Relaxed structures from a DFT study of Ti(cyclo[CCHCHCHCH])(N(CH3)2)3 adsorbed on Al-terminated γ-TiAl(110)

They can include metastable forms and reference structures, such as a clean host or a free molecule. Learned potentials proposed many of the starting structures, and made any amorphous part.

A slab (Al64C11H22N3Ti49), relaxed in rev-vdW-DF2 with the first 64 atoms held:
149
Lattice="13.8647 0 0 -4.3372 13.1689 0 0 0 30" pbc="T T F"
Al 5.795 0.823 6
Al 12.727 0.823 6
Al 3.519 2.469 6
Al 10.452 2.469 6
Al 1.244 4.115 6
Al 8.177 4.115 6
Al -1.031 5.761 6
Al 5.901 5.761 6
Al 3.626 7.407 6
Al 10.559 7.407 6
Al 1.351 9.054 6
Al 8.283 9.054 6
Al -0.924 10.7 6
Al 6.008 10.7 6
Al -3.2 12.346 6
Al 3.733 12.346 6
Ti 3.466 0 7.404
Ti 10.399 0 7.404
Ti 1.191 1.646 7.404
Ti 8.123 1.646 7.404
Ti -1.084 3.292 7.404
Ti 5.848 3.292 7.404
Ti 3.573 4.938 7.404
Ti 10.505 4.938 7.404
Ti 1.298 6.584 7.404
Ti 8.23 6.584 7.404
Ti -0.978 8.23 7.404
Ti 5.955 8.23 7.404
Ti -3.253 9.877 7.404
Ti 3.679 9.877 7.404
Ti 1.404 11.523 7.404
Ti 8.337 11.523 7.404
Al 5.795 0.823 8.808
Al 12.727 0.823 8.808
Al 3.519 2.469 8.808
Al 10.452 2.469 8.808
Al 1.244 4.115 8.808
Al 8.177 4.115 8.808
Al -1.031 5.761 8.808
Al 5.901 5.761 8.808
Al 3.626 7.407 8.808
Al 10.559 7.407 8.808
Al 1.351 9.054 8.808
Al 8.283 9.054 8.808
Al -0.924 10.7 8.808
Al 6.008 10.7 8.808
Al -3.2 12.346 8.808
Al 3.733 12.346 8.808
Ti 3.466 0 10.212
Ti 10.399 0 10.212
Ti 1.191 1.646 10.212
Ti 8.123 1.646 10.212
Ti -1.084 3.292 10.212
Ti 5.848 3.292 10.212
Ti 3.573 4.938 10.212
Ti 10.505 4.938 10.212
Ti 1.298 6.584 10.212
Ti 8.23 6.584 10.212
Ti -0.978 8.23 10.212
Ti 5.955 8.23 10.212
Ti -3.253 9.877 10.212
Ti 3.679 9.877 10.212
Ti 1.404 11.523 10.212
Ti 8.337 11.523 10.212
Al 5.786 0.814 11.648
Al 12.722 0.827 11.619
Al 3.526 2.452 11.639
Al 10.448 2.481 11.624
Al 1.256 4.101 11.624
Al 8.174 4.132 11.633
Al -1.019 5.76 11.617
Al 5.91 5.777 11.643
Al 3.644 7.407 11.638
Al 10.562 7.418 11.615
Al 1.356 9.048 11.619
Al 8.293 9.062 11.633
Al -0.932 10.687 11.63
Al 5.994 10.708 11.618
Al -3.209 12.33 11.61
Al 3.712 12.353 11.639
Ti 10.377 0.035 13.033
Ti 1.192 1.609 13.04
Ti -1.073 3.297 13.036
Ti 10.517 4.969 13.016
Ti 1.31 6.554 13.026
Ti -0.953 8.247 13.01
Ti 3.673 9.88 13.041
Ti 8.305 11.517 12.992
Ti 8.118 1.681 13.065
Ti 5.857 3.305 13.069
Ti 3.591 4.921 13.051
Ti 8.24 6.642 13.063
Ti 6.005 8.286 13.094
Ti -3.244 9.849 13.078
Ti 1.352 11.483 13.09
Ti -0.899 13.104 13.079
Al 12.713 0.823 14.337
Al 1.264 4.086 14.339
Al 1.357 9.01 14.33
Al 5.976 10.746 14.332
Al -3.264 12.306 14.303
Al 5.771 0.801 14.38
Al 3.522 2.441 14.364
Al 10.464 2.515 14.358
Al 8.196 4.165 14.36
Al 5.923 5.796 14.376
Al 3.639 7.402 14.353
Al 3.707 12.36 14.359
Al -1.013 5.707 14.455
Al 10.564 7.37 14.456
Al 8.373 9.172 14.619
Al -1.014 10.608 14.629
H -0.382 7.209 16.449
C -1.286 6.611 16.547
C 11.2 7.138 16.473
N 8.661 9.487 16.584
N -1.33 10.549 16.598
H 8.843 11.613 16.596
Ti 10.808 9.196 16.674
H 7.185 11.018 16.774
H -2.558 12.295 16.811
H 8.016 7.484 16.906
H -0.813 12.608 16.862
H 9.304 6.043 16.991
C 10.392 6.053 16.97
H 0.103 9.01 16.959
C -1.325 5.327 17.138
C 8.238 10.817 17.058
C -1.596 11.889 17.167
H 6.826 8.721 17.34
H 0.692 10.659 17.268
H -0.455 4.712 17.368
C 11.19 4.981 17.368
C 7.904 8.477 17.359
C -0.187 9.993 17.354
H 10.833 4.027 17.754
H 8.299 10.886 18.155
H -1.622 11.849 18.267
H 8.247 8.438 18.407
H -0.443 9.874 18.421
N -2.983 9.111 18.613
H -3.637 11.126 18.846
H -2.183 7.168 18.904
C -3.358 10.248 19.441
C -2.547 8.025 19.478
H 10.488 7.681 20.128
H 9.648 9.997 20.098
H -2.524 10.548 20.107
H -1.735 8.369 20.151

A slab (Al64C11H22N3Ti49), relaxed in rev-vdW-DF2 with the first 64 atoms held:
149
Lattice="13.8647 0 0 -4.3372 13.1689 0 0 0 30" pbc="T T F"
Al 5.795 0.823 6
Al 12.727 0.823 6
Al 3.519 2.469 6
Al 10.452 2.469 6
Al 1.244 4.115 6
Al 8.177 4.115 6
Al -1.031 5.761 6
Al 5.901 5.761 6
Al 3.626 7.407 6
Al 10.559 7.407 6
Al 1.351 9.054 6
Al 8.283 9.054 6
Al -0.924 10.7 6
Al 6.008 10.7 6
Al -3.2 12.346 6
Al 3.733 12.346 6
Ti 3.466 0 7.404
Ti 10.399 0 7.404
Ti 1.191 1.646 7.404
Ti 8.123 1.646 7.404
Ti -1.084 3.292 7.404
Ti 5.848 3.292 7.404
Ti 3.573 4.938 7.404
Ti 10.505 4.938 7.404
Ti 1.298 6.584 7.404
Ti 8.23 6.584 7.404
Ti -0.978 8.23 7.404
Ti 5.955 8.23 7.404
Ti -3.253 9.877 7.404
Ti 3.679 9.877 7.404
Ti 1.404 11.523 7.404
Ti 8.337 11.523 7.404
Al 5.795 0.823 8.808
Al 12.727 0.823 8.808
Al 3.519 2.469 8.808
Al 10.452 2.469 8.808
Al 1.244 4.115 8.808
Al 8.177 4.115 8.808
Al -1.031 5.761 8.808
Al 5.901 5.761 8.808
Al 3.626 7.407 8.808
Al 10.559 7.407 8.808
Al 1.351 9.054 8.808
Al 8.283 9.054 8.808
Al -0.924 10.7 8.808
Al 6.008 10.7 8.808
Al -3.2 12.346 8.808
Al 3.733 12.346 8.808
Ti 3.466 0 10.212
Ti 10.399 0 10.212
Ti 1.191 1.646 10.212
Ti 8.123 1.646 10.212
Ti -1.084 3.292 10.212
Ti 5.848 3.292 10.212
Ti 3.573 4.938 10.212
Ti 10.505 4.938 10.212
Ti 1.298 6.584 10.212
Ti 8.23 6.584 10.212
Ti -0.978 8.23 10.212
Ti 5.955 8.23 10.212
Ti -3.253 9.877 10.212
Ti 3.679 9.877 10.212
Ti 1.404 11.523 10.212
Ti 8.337 11.523 10.212
Al 5.792 0.806 11.64
Al 12.717 0.833 11.626
Al 3.529 2.456 11.626
Al 10.45 2.482 11.637
Al 1.249 4.12 11.619
Al 8.189 4.117 11.637
Al -1.019 5.781 11.636
Al 5.914 5.755 11.626
Al 3.629 7.4 11.607
Al 10.573 7.425 11.636
Al 1.335 9.049 11.642
Al 8.286 9.06 11.619
Al -0.924 10.683 11.642
Al 5.993 10.704 11.626
Al -3.207 12.346 11.607
Al 3.718 12.338 11.64
Ti 1.193 1.655 13.019
Ti -1.073 3.327 13.04
Ti 3.585 4.916 13.022
Ti 1.295 6.583 13.039
Ti 8.259 6.606 13.04
Ti 5.963 8.235 13.019
Ti -3.253 9.874 13.039
Ti 8.312 11.528 13.022
Ti 10.378 0.014 13.056
Ti 8.116 1.636 13.072
Ti 5.868 3.277 13.056
Ti 10.557 5.01 13.068
Ti -0.949 8.27 13.14
Ti 3.645 9.846 13.051
Ti 1.375 11.482 13.091
Ti -0.889 13.126 13.051
Al 12.716 0.844 14.344
Al 3.525 2.449 14.346
Al 1.267 4.111 14.332
Al 5.925 5.757 14.344
Al 3.672 7.368 14.282
Al 8.273 9.074 14.331
Al 5.987 10.698 14.346
Al -3.251 12.377 14.282
Al 5.775 0.791 14.371
Al 10.466 2.509 14.358
Al 8.21 4.141 14.358
Al 3.709 12.317 14.371
Al -1.018 5.753 14.542
Al 10.546 7.418 14.542
Al 1.391 8.986 14.594
Al -1.001 10.716 14.594
H 1.471 6.65 16.547
H -3.244 10.064 16.548
N 1.572 8.773 16.624
N -1.257 10.82 16.624
C -1.671 7.271 16.692
C -1.255 5.893 16.827
C 10.755 7.238 16.826
H 3.496 9.648 16.787
H -1.025 12.921 16.787
H 3.079 7.293 16.916
Ti -0.467 8.934 16.938
H 2.156 10.797 16.939
H -3.133 11.792 16.918
H 0.484 12.007 16.938
H -0.226 5.572 16.998
H 10.129 8.116 16.997
C 1.995 7.443 17.097
C -2.653 10.809 17.098
C 11.471 5.093 17.17
C 10.348 5.906 17.169
C 2.48 9.781 17.203
C -0.582 11.997 17.203
H 11.489 4.017 17.342
H 9.32 5.589 17.341
H 1.813 7.338 18.183
H -2.695 10.602 18.184
H 2.537 9.68 18.299
H -0.695 12.019 18.299
N -0.484 8.91 18.873
H -1.723 7.202 19.12
H 0.755 10.619 19.136
C -1.183 7.945 19.715
C 0.211 9.868 19.72
H -0.467 7.414 20.375
H -1.909 8.46 20.376
H 0.941 9.358 20.381
H -0.501 10.403 20.381

A slab (Al64C11H22N3Ti49), relaxed in rev-vdW-DF2 with the first 64 atoms held:
149
Lattice="13.8647 0 0 -4.3372 13.1689 0 0 0 30" pbc="T T F"
Al 5.795 0.823 6
Al 12.727 0.823 6
Al 3.519 2.469 6
Al 10.452 2.469 6
Al 1.244 4.115 6
Al 8.177 4.115 6
Al -1.031 5.761 6
Al 5.901 5.761 6
Al 3.626 7.407 6
Al 10.559 7.407 6
Al 1.351 9.054 6
Al 8.283 9.054 6
Al -0.924 10.7 6
Al 6.008 10.7 6
Al -3.2 12.346 6
Al 3.733 12.346 6
Ti 3.466 0 7.404
Ti 10.399 0 7.404
Ti 1.191 1.646 7.404
Ti 8.123 1.646 7.404
Ti -1.084 3.292 7.404
Ti 5.848 3.292 7.404
Ti 3.573 4.938 7.404
Ti 10.505 4.938 7.404
Ti 1.298 6.584 7.404
Ti 8.23 6.584 7.404
Ti -0.978 8.23 7.404
Ti 5.955 8.23 7.404
Ti -3.253 9.877 7.404
Ti 3.679 9.877 7.404
Ti 1.404 11.523 7.404
Ti 8.337 11.523 7.404
Al 5.795 0.823 8.808
Al 12.727 0.823 8.808
Al 3.519 2.469 8.808
Al 10.452 2.469 8.808
Al 1.244 4.115 8.808
Al 8.177 4.115 8.808
Al -1.031 5.761 8.808
Al 5.901 5.761 8.808
Al 3.626 7.407 8.808
Al 10.559 7.407 8.808
Al 1.351 9.054 8.808
Al 8.283 9.054 8.808
Al -0.924 10.7 8.808
Al 6.008 10.7 8.808
Al -3.2 12.346 8.808
Al 3.733 12.346 8.808
Ti 3.466 0 10.212
Ti 10.399 0 10.212
Ti 1.191 1.646 10.212
Ti 8.123 1.646 10.212
Ti -1.084 3.292 10.212
Ti 5.848 3.292 10.212
Ti 3.573 4.938 10.212
Ti 10.505 4.938 10.212
Ti 1.298 6.584 10.212
Ti 8.23 6.584 10.212
Ti -0.978 8.23 10.212
Ti 5.955 8.23 10.212
Ti -3.253 9.877 10.212
Ti 3.679 9.877 10.212
Ti 1.404 11.523 10.212
Ti 8.337 11.523 10.212
Al 5.802 0.84 11.63
Al 12.742 0.816 11.63
Al 3.534 2.482 11.636
Al 10.469 2.46 11.612
Al 1.254 4.117 11.629
Al 8.179 4.116 11.621
Al -1.039 5.758 11.626
Al 5.892 5.764 11.622
Al 3.613 7.415 11.61
Al 10.539 7.397 11.637
Al 8.273 9.039 11.637
Al 1.337 9.062 11.634
Al -0.928 10.703 11.642
Al 6.011 10.689 11.633
Al -3.19 12.342 11.64
Al 3.735 12.352 11.628
Ti 8.149 1.671 13.026
Ti -1.062 3.287 13.034
Ti 10.488 4.914 13.03
Ti 3.598 4.972 13.049
Ti 1.272 6.582 13.035
Ti 3.676 9.892 13.038
Ti 6.076 13.158 13.037
Ti 3.489 0.027 13.07
Ti 1.22 1.651 13.059
Ti 5.882 3.35 13.065
Ti 8.171 6.535 13.071
Ti -1.013 8.215 13.06
Ti 5.921 8.185 13.062
Ti 10.594 9.852 13.068
Ti 8.346 11.505 13.056
Ti 1.408 11.553 13.056
Al 10.491 2.45 14.328
Al 3.579 7.437 14.306
Al 12.748 0.814 14.359
Al 5.834 0.879 14.354
Al 3.56 2.516 14.369
Al 1.258 4.128 14.358
Al -1.051 5.743 14.358
Al 10.508 7.357 14.377
Al 8.254 9.015 14.359
Al 1.331 9.062 14.353
Al -0.927 10.703 14.368
Al 6.009 10.687 14.355
Al -3.187 12.341 14.372
Al 3.743 12.364 14.353
Al 8.226 4.149 14.605
Al 5.842 5.702 14.708
H 7.679 1.763 16.624
C 8.324 3.886 16.581
H 6.091 7.969 16.556
H 3.658 5.397 16.743
H 4.021 7.139 16.746
N 5.746 5.871 16.761
H 7.558 7.013 16.838
C 4.344 6.153 17.147
C 6.5 7.105 17.113
H 4.874 0.841 17.155
C 8.031 2.629 17.183
H 3.36 2.839 17.253
H 9.069 5.764 17.563
C 8.749 4.727 17.662
H 6.432 0.884 18.024
C 5.399 1.241 18.048
N 5.314 2.689 18.094
Ti 6.486 4.212 18.07
C 3.905 3.066 18.193
H 4.243 6.218 18.247
H 6.41 7.332 18.188
H 3.776 4.133 18.412
C 8.246 2.695 18.583
H 4.901 0.799 18.933
C 8.709 4.001 18.879
H 3.408 2.501 19.005
H 8.078 1.903 19.312
H 7.629 6.511 19.663
N 6.122 5.018 19.807
H 8.969 4.374 19.867
C 6.917 6.092 20.384
H 4.737 3.564 20.489
H 6.267 6.918 20.736
C 5.313 4.418 20.857
H 4.608 5.158 21.286
H 7.492 5.737 21.264
H 5.951 4.062 21.692

A slab (Al64C11H22N3Ti49), relaxed in rev-vdW-DF2 with the first 64 atoms held:
149
Lattice="13.8647 0 0 -4.3372 13.1689 0 0 0 30" pbc="T T F"
Al 5.795 0.823 6
Al 12.727 0.823 6
Al 3.519 2.469 6
Al 10.452 2.469 6
Al 1.244 4.115 6
Al 8.177 4.115 6
Al -1.031 5.761 6
Al 5.901 5.761 6
Al 3.626 7.407 6
Al 10.559 7.407 6
Al 1.351 9.054 6
Al 8.283 9.054 6
Al -0.924 10.7 6
Al 6.008 10.7 6
Al -3.2 12.346 6
Al 3.733 12.346 6
Ti 3.466 0 7.404
Ti 10.399 0 7.404
Ti 1.191 1.646 7.404
Ti 8.123 1.646 7.404
Ti -1.084 3.292 7.404
Ti 5.848 3.292 7.404
Ti 3.573 4.938 7.404
Ti 10.505 4.938 7.404
Ti 1.298 6.584 7.404
Ti 8.23 6.584 7.404
Ti -0.978 8.23 7.404
Ti 5.955 8.23 7.404
Ti -3.253 9.877 7.404
Ti 3.679 9.877 7.404
Ti 1.404 11.523 7.404
Ti 8.337 11.523 7.404
Al 5.795 0.823 8.808
Al 12.727 0.823 8.808
Al 3.519 2.469 8.808
Al 10.452 2.469 8.808
Al 1.244 4.115 8.808
Al 8.177 4.115 8.808
Al -1.031 5.761 8.808
Al 5.901 5.761 8.808
Al 3.626 7.407 8.808
Al 10.559 7.407 8.808
Al 1.351 9.054 8.808
Al 8.283 9.054 8.808
Al -0.924 10.7 8.808
Al 6.008 10.7 8.808
Al -3.2 12.346 8.808
Al 3.733 12.346 8.808
Ti 3.466 0 10.212
Ti 10.399 0 10.212
Ti 1.191 1.646 10.212
Ti 8.123 1.646 10.212
Ti -1.084 3.292 10.212
Ti 5.848 3.292 10.212
Ti 3.573 4.938 10.212
Ti 10.505 4.938 10.212
Ti 1.298 6.584 10.212
Ti 8.23 6.584 10.212
Ti -0.978 8.23 10.212
Ti 5.955 8.23 10.212
Ti -3.253 9.877 10.212
Ti 3.679 9.877 10.212
Ti 1.404 11.523 10.212
Ti 8.337 11.523 10.212
Al 5.805 0.834 11.638
Al 12.739 0.826 11.602
Al 3.538 2.475 11.637
Al 10.462 2.479 11.632
Al 1.247 4.114 11.628
Al 8.192 4.12 11.632
Al -1.046 5.748 11.639
Al 5.891 5.77 11.626
Al 3.601 7.41 11.631
Al 10.542 7.39 11.617
Al 1.341 9.045 11.644
Al 8.28 9.049 11.612
Al -0.916 10.691 11.634
Al 6.003 10.709 11.625
Al -3.187 12.342 11.624
Al 3.737 12.355 11.631
Ti 10.421 0.033 13.046
Ti 1.22 1.642 13.028
Ti 8.153 1.663 13.049
Ti 8.2 6.58 13.023
Ti 5.922 8.243 13.015
Ti -3.243 9.866 13.031
Ti 8.344 11.518 13.009
Ti -1.069 3.302 13.053
Ti 5.896 3.343 13.077
Ti 10.512 4.908 13.101
Ti 3.577 4.96 13.06
Ti 1.232 6.54 13.087
Ti -1.002 8.187 13.064
Ti 3.669 9.897 13.054
Ti 1.416 11.532 13.065
Ti -0.851 13.165 13.053
Al 12.779 0.789 14.278
Al 1.256 4.09 14.348
Al 3.582 7.426 14.338
Al 10.507 7.397 14.304
Al 8.267 9.081 14.304
Al 6.012 10.712 14.346
Al -3.188 12.332 14.345
Al 5.826 0.855 14.366
Al 3.551 2.482 14.356
Al 1.325 9.033 14.375
Al -0.922 10.683 14.363
Al 3.756 12.371 14.362
Al 10.521 2.425 14.538
Al 8.2 4.064 14.521
Al 5.839 5.758 14.524
Al -1.128 5.712 14.639
H 8.125 6.953 15.899
C 7.611 6.079 16.292
H 8.607 1.815 16.547
H 12.758 2.347 16.548
C 8.226 4.79 16.497
N 10.635 2.44 16.571
Ti 10.414 4.522 16.581
N -1.533 5.699 16.58
H -2.459 7.629 16.72
C 6.282 6.084 16.801
H -0.247 4.029 16.909
H 5.663 6.972 16.94
H 9.764 0.56 17.013
H 11.947 0.827 17
H -0.708 7.623 17.002
C 9.524 1.634 17.121
C 11.91 1.929 17.107
C 7.198 4.024 17.175
C -1.638 7.049 17.173
C 6.047 4.79 17.349
C -0.511 4.986 17.376
H 0.416 5.589 17.432
H 7.269 2.977 17.46
H 5.111 4.447 17.789
H 9.65 6.644 17.999
H 9.338 1.85 18.185
H 12.043 2.165 18.176
H -1.815 6.983 18.259
H -0.871 4.8 18.404
N 10.272 4.667 18.502
C 9.676 5.95 18.855
H 8.629 5.816 19.192
H 10.781 2.846 19.451
C 10.299 3.806 19.662
H 10.248 6.446 19.663
H 9.272 3.602 20.032
H 10.851 4.285 20.495
